Relaxed structures: HfNbInC

One point defect at a time was put into HfNbInC: C vacancy (next to 6 Nb); Nb interstitial. The perfect cell has 32 atoms. Its lattice was held, and the atoms relaxed.

A neutral C vacancy (next to 6 Nb) in HfNbInC (P-3m1), 32-atom cell, relaxed in r2SCAN:
{"group": "P-3m1", "cell": {"a": 6.494, "c": 14.607}, "sites": [["C", "1a", 0, 0, 0], ["C", "3e", 0, 0.5, 0], ["C", "3f", 0, 0.5, 0.5], ["Hf", "2d", "1/3", "2/3", 0.9155], ["Hf", "6i", 0.1669, 0.3338, 0.0852], ["In", "2d", "1/3", "2/3", 0.2602], ["In", "6i", 0.1673, 0.3346, 0.7436], ["Nb", "2d", "1/3", "2/3", 0.5752], ["Nb", "6i", 0.1627, 0.3254, 0.4239]]}

A neutral C vacancy (next to 6 Nb) in HfNbInC (P-3m1), 32-atom cell, relaxed in PBEsol:
{"group": "P-3m1", "cell": {"a": 6.445, "c": 14.508}, "sites": [["C", "1a", 0, 0, 0], ["C", "3e", 0, 0.5, 0], ["C", "3f", 0, 0.5, 0.5], ["Hf", "2d", "1/3", "2/3", 0.9151], ["Hf", "6i", 0.1669, 0.3337, 0.0854], ["In", "2d", "1/3", "2/3", 0.2597], ["In", "6i", 0.1668, 0.3337, 0.7434], ["Nb", "2d", "1/3", "2/3", 0.5762], ["Nb", "6i", 0.1642, 0.3283, 0.4231]]}

A neutral Nb interstitial in HfNbInC (P-3m1), 32-atom cell, relaxed in r2SCAN:
33
Lattice="6.4938 0 0 -3.2469 5.6238 0 0 0 14.6071" pbc="T T T"
Hf 0.018 1.788 1.236
Hf 3.22 1.771 1.246
Hf -1.629 4.645 1.165
Hf 1.678 4.635 1.238
In 1.446 2.786 3.729
In 3.942 3.41 3.71
In -0.097 4.803 3.687
In 4.936 1.05 3.75
Nb 0.874 0.341 3.861
Nb 3.226 1.781 6.119
Nb 1.659 4.622 6.134
Nb 0.029 1.771 6.164
Nb -1.62 4.638 6.219
C 1.641 2.738 7.325
C 4.852 2.707 7.334
C 0.035 5.557 7.323
C 3.255 5.562 7.375
Nb 1.646 0.873 8.498
Nb 4.867 0.858 8.49
Nb 0.014 3.671 8.467
Nb 3.242 3.663 8.491
In 0.005 1.802 10.865
In 3.266 1.807 10.867
In -1.612 4.608 10.862
In 1.612 4.599 10.872
Hf 1.639 0.877 13.329
Hf 4.875 0.869 13.344
Hf 3.25 3.67 13.339
Hf 0.013 3.673 13.36
C 3.257 5.564 14.536
C 1.64 2.745 14.583
C 4.862 2.728 14.579
C 0.026 5.555 14.569

A neutral Nb interstitial in HfNbInC (P-3m1), 32-atom cell, relaxed in PBEsol:
33
Lattice="6.4453 0 0 -3.2227 5.5818 0 0 0 14.5084" pbc="T T T"
Hf 0.013 1.783 1.24
Hf 3.198 1.762 1.24
Hf -1.616 4.613 1.159
Hf 1.663 4.603 1.231
In 4.887 1.006 3.73
In 1.472 2.755 3.707
In 3.948 3.365 3.684
In -0.098 4.727 3.662
Nb 0.868 0.332 3.831
Nb 0.022 1.765 6.116
Nb 3.2 1.772 6.082
Nb 1.644 4.591 6.095
Nb -1.611 4.603 6.176
C 1.623 2.722 7.273
C 4.818 2.693 7.282
C 0.032 5.516 7.273
C 3.228 5.524 7.318
Nb 1.629 0.869 8.438
Nb 4.831 0.856 8.433
Nb 0.012 3.647 8.414
Nb 3.217 3.64 8.433
In 0.004 1.792 10.79
In 3.237 1.796 10.791
In -1.602 4.578 10.787
In 1.601 4.571 10.797
Hf 1.625 0.874 13.237
Hf 4.838 0.868 13.249
Hf 3.224 3.648 13.245
Hf 0.01 3.649 13.265
C 3.231 5.529 14.443
C 1.625 2.728 14.488
C 4.824 2.711 14.482
C 0.025 5.517 14.471
